Relaxed structures: Fm-3m Pt(110) on I-42m Ag2BaGeS4(100)

10 cells of Pt(110) on 2 of Ag2BaGeS4(100), with [001] along [001]; the film is strained by +1.7% and −2.1% in the plane and +0.4% along its normal. The learned potential PET-MAD placed the film on the substrate, for up to three pairs of terminations. DFT then relaxed up to 6 Å on each side of the interface, with the rest of the substrate held and the rest of the film rigid, and the same atoms of each slab alone.

The interface (Ag28Ba14Ge14Pt90S56), relaxed in r2SCAN+rVV10:
202
Lattice="0 8.0011 0 -13.6251 0 0 0 0 50.4" pbc="T T F"
S -12.39 2.613 7.465
S -5.578 2.613 7.465
S -8.054 5.387 7.466
S -1.241 5.387 7.466
Ge -6.815 4.001 8.656
Ge -0.003 4.001 8.656
Ag -10.371 2.575 8.864
Ag -3.558 2.575 8.864
Ag -10.072 5.416 8.864
Ag -3.26 5.416 8.864
Ba -13.621 7.997 8.898
Ba -6.809 7.997 8.898
S -8.172 2.768 9.992
S -1.36 2.768 9.992
S -12.269 5.232 9.992
S -5.457 5.232 9.992
S -11.53 1.252 10.967
S -4.718 1.252 10.967
S -8.907 6.751 10.966
S -2.095 6.751 10.966
Ge -10.219 0.001 12.238
Ge -3.406 0.001 12.238
Ag -6.853 1.869 12.192
Ag -0.04 1.869 12.192
Ag -13.59 6.132 12.194
Ag -6.777 6.132 12.194
Ba -10.217 4.003 12.282
Ba -3.405 4.003 12.282
S -8.925 1.251 13.536
S -2.113 1.251 13.536
S -11.512 6.75 13.536
S -4.7 6.75 13.536
S -12.332 2.75 14.356
S -5.519 2.75 14.356
S -8.106 5.252 14.356
S -1.293 5.252 14.356
Ba -6.813 0 15.649
Ba 0 0 15.649
Ag -10.219 2 15.649
Ag -3.406 2 15.649
Ge -6.813 4.001 15.649
Ge 0 4.001 15.649
Ag -10.219 6.001 15.649
Ag -3.406 6.001 15.649
S -8.106 2.75 16.943
S -1.293 2.75 16.943
S -12.332 5.252 16.943
S -5.519 5.252 16.943
S -11.512 1.251 17.762
S -4.7 1.251 17.762
S -8.925 6.75 17.762
S -2.113 6.75 17.762
Ge -10.219 0 19.056
Ge -3.406 0 19.056
Ag -6.813 2 19.056
Ag 0 2 19.056
Ba -10.219 4.001 19.056
Ba -3.406 4.001 19.056
Ag -6.813 6.001 19.056
Ag 0 6.001 19.056
S -8.925 1.251 20.349
S -2.113 1.251 20.349
S -11.512 6.75 20.349
S -4.7 6.75 20.349
S -12.332 2.75 21.169
S -5.519 2.75 21.169
S -8.106 5.252 21.169
S -1.293 5.252 21.169
Ba -6.813 0 22.462
Ba 0 0 22.462
Ag -10.219 2 22.462
Ag -3.406 2 22.462
Ge -6.813 4.001 22.462
Ge 0 4.001 22.462
Ag -10.219 6.001 22.462
Ag -3.406 6.001 22.462
S -8.106 2.75 23.755
S -1.293 2.75 23.755
S -12.332 5.252 23.755
S -5.519 5.252 23.755
S -11.512 1.251 24.575
S -4.7 1.251 24.575
S -8.925 6.75 24.575
S -2.113 6.75 24.575
Ag -0.108 1.554 25.792
Ag -6.786 6.359 25.763
Ag -13.514 6.462 25.806
Ge -10.204 0.031 25.887
Ag -6.799 1.774 25.86
Ba -3.429 3.966 25.904
Ba -10.179 4.053 25.905
Ge -3.429 7.973 25.889
S -8.965 1.393 27.095
S -4.707 6.626 27.095
S -2.194 1.258 27.199
S -11.415 6.735 27.208
S -12.334 2.682 27.892
S -1.384 5.499 27.939
S -5.458 2.728 28.269
S -8.205 5.1 28.457
Ba -6.884 7.951 28.841
Ge -0.069 4.054 28.945
Ba -13.571 0.064 29.119
Ge -6.877 3.767 29.676
Ag -11.058 2.124 30.054
Ag -2.559 6.131 30.132
Ag -4.244 1.983 30.41
S -1.413 2.886 30.394
S -12.384 5.232 30.411
Ag -9.498 6.148 30.43
S -8.537 2.105 30.452
S -5.026 6.224 30.59
Pt -5.617 4.286 31.693
Pt -8.294 0.286 31.872
Pt -8.334 3.941 31.896
Pt -2.862 4.041 31.891
Pt -11.02 4.122 31.948
Pt -5.545 7.995 31.92
Pt -11.032 0.106 31.98
Pt -2.809 0.128 32.034
Pt -0.123 4.095 31.995
Pt -0.119 0.093 32.118
Pt -6.844 2.115 33.238
Pt -9.649 6.151 33.236
Pt -12.368 2.084 33.284
Pt -4.185 2.097 33.259
Pt -6.975 6.117 33.254
Pt -1.504 6.099 33.269
Pt -9.679 2.127 33.394
Pt -1.46 2.096 33.391
Pt -4.198 6.021 33.361
Pt -12.39 6.125 33.373
Pt -8.28 0.112 34.694
Pt -5.569 0.118 34.704
Pt -11.012 4.121 34.714
Pt -8.289 4.141 34.688
Pt -5.582 4.064 34.656
Pt -2.842 4.099 34.707
Pt -0.111 4.108 34.737
Pt -11.011 0.118 34.75
Pt -2.847 0.086 34.769
Pt -0.12 0.102 34.823
Pt -12.379 2.12 36.119
Pt -9.649 2.12 36.122
Pt -6.935 2.12 36.087
Pt -4.213 2.103 36.089
Pt -1.49 2.131 36.133
Pt -12.383 6.093 36.126
Pt -9.659 6.122 36.087
Pt -6.944 6.102 36.079
Pt -4.234 6.086 36.102
Pt -1.499 6.089 36.115
Pt -11.031 0.108 37.502
Pt -8.306 0.108 37.502
Pt -5.581 0.108 37.502
Pt -2.856 0.108 37.502
Pt -0.131 0.108 37.502
Pt -11.031 4.109 37.502
Pt -8.306 4.109 37.502
Pt -5.581 4.109 37.502
Pt -2.856 4.109 37.502
Pt -0.131 4.109 37.502
Pt -12.391 2.109 38.87
Pt -9.666 2.109 38.87
Pt -6.941 2.109 38.87
Pt -4.216 2.109 38.87
Pt -1.491 2.109 38.87
Pt -12.391 6.11 38.87
Pt -9.666 6.11 38.87
Pt -6.941 6.11 38.87
Pt -4.216 6.11 38.87
Pt -1.491 6.11 38.87
Pt -11.026 0.11 40.252
Pt -8.301 0.11 40.252
Pt -5.576 0.11 40.252
Pt -2.851 0.11 40.252
Pt -0.126 0.11 40.252
Pt -11.026 4.111 40.252
Pt -8.301 4.111 40.252
Pt -5.576 4.111 40.252
Pt -2.851 4.111 40.252
Pt -0.126 4.111 40.252
Pt -12.385 2.109 41.76
Pt -9.659 2.109 41.76
Pt -6.934 2.109 41.76
Pt -4.209 2.109 41.76
Pt -1.484 2.109 41.76
Pt -12.385 6.11 41.76
Pt -9.659 6.11 41.76
Pt -6.934 6.11 41.76
Pt -4.209 6.11 41.76
Pt -1.484 6.11 41.76
Pt -11.018 0.109 42.93
Pt -8.293 0.109 42.93
Pt -5.568 0.109 42.93
Pt -2.842 0.109 42.93
Pt -0.117 0.109 42.93
Pt -11.018 4.11 42.93
Pt -8.293 4.11 42.93
Pt -5.568 4.11 42.93
Pt -2.842 4.11 42.93
Pt -0.117 4.11 42.93

The strained slab of Fm-3m Pt(110) alone (Pt90), relaxed in r2SCAN+rVV10:
90
Lattice="0 8.0011 0 -13.6251 0 0 0 0 24" pbc="T T F"
Pt -11.003 0.111 6.601
Pt -8.278 0.111 6.601
Pt -5.553 0.109 6.601
Pt -2.828 0.109 6.601
Pt -0.103 0.11 6.601
Pt -11.003 4.109 6.601
Pt -8.278 4.109 6.601
Pt -5.553 4.111 6.601
Pt -2.828 4.111 6.601
Pt -0.103 4.11 6.601
Pt -12.368 2.11 7.758
Pt -9.642 2.11 7.761
Pt -6.917 2.11 7.759
Pt -4.192 2.11 7.756
Pt -1.468 2.11 7.758
Pt -12.367 6.11 7.757
Pt -9.643 6.11 7.755
Pt -6.918 6.11 7.757
Pt -4.193 6.11 7.76
Pt -1.467 6.11 7.758
Pt -11.011 0.108 9.264
Pt -8.286 0.108 9.264
Pt -5.561 0.109 9.264
Pt -2.836 0.109 9.264
Pt -0.111 0.108 9.264
Pt -11.011 4.109 9.264
Pt -8.286 4.11 9.264
Pt -5.561 4.109 9.264
Pt -2.836 4.109 9.264
Pt -0.111 4.109 9.264
Pt -12.376 2.108 10.613
Pt -9.65 2.108 10.613
Pt -6.925 2.108 10.613
Pt -4.2 2.108 10.612
Pt -1.476 2.108 10.613
Pt -12.376 6.109 10.613
Pt -9.65 6.109 10.612
Pt -6.926 6.109 10.613
Pt -4.2 6.109 10.613
Pt -1.475 6.109 10.613
Pt -11.013 0.108 12.007
Pt -8.288 0.108 12.007
Pt -5.563 0.108 12.007
Pt -2.838 0.108 12.007
Pt -0.113 0.108 12.007
Pt -11.013 4.109 12.007
Pt -8.288 4.109 12.007
Pt -5.563 4.109 12.007
Pt -2.838 4.109 12.007
Pt -0.113 4.109 12.007
Pt -12.373 2.109 13.375
Pt -9.648 2.109 13.375
Pt -6.923 2.109 13.375
Pt -4.198 2.109 13.375
Pt -1.473 2.109 13.375
Pt -12.373 6.11 13.375
Pt -9.648 6.11 13.375
Pt -6.923 6.11 13.375
Pt -4.198 6.11 13.375
Pt -1.473 6.11 13.375
Pt -11.009 0.11 14.757
Pt -8.284 0.11 14.757
Pt -5.559 0.11 14.757
Pt -2.833 0.11 14.757
Pt -0.108 0.11 14.757
Pt -11.009 4.111 14.757
Pt -8.284 4.111 14.757
Pt -5.559 4.111 14.757
Pt -2.833 4.111 14.757
Pt -0.108 4.111 14.757
Pt -12.367 2.109 16.265
Pt -9.642 2.109 16.265
Pt -6.917 2.109 16.265
Pt -4.192 2.109 16.265
Pt -1.467 2.109 16.265
Pt -12.367 6.11 16.265
Pt -9.642 6.11 16.265
Pt -6.917 6.11 16.265
Pt -4.192 6.11 16.265
Pt -1.467 6.11 16.265
Pt -11 0.109 17.435
Pt -8.275 0.109 17.435
Pt -5.55 0.109 17.435
Pt -2.825 0.109 17.435
Pt -0.1 0.109 17.435
Pt -11 4.11 17.435
Pt -8.275 4.11 17.435
Pt -5.55 4.11 17.435
Pt -2.825 4.11 17.435
Pt -0.1 4.11 17.435
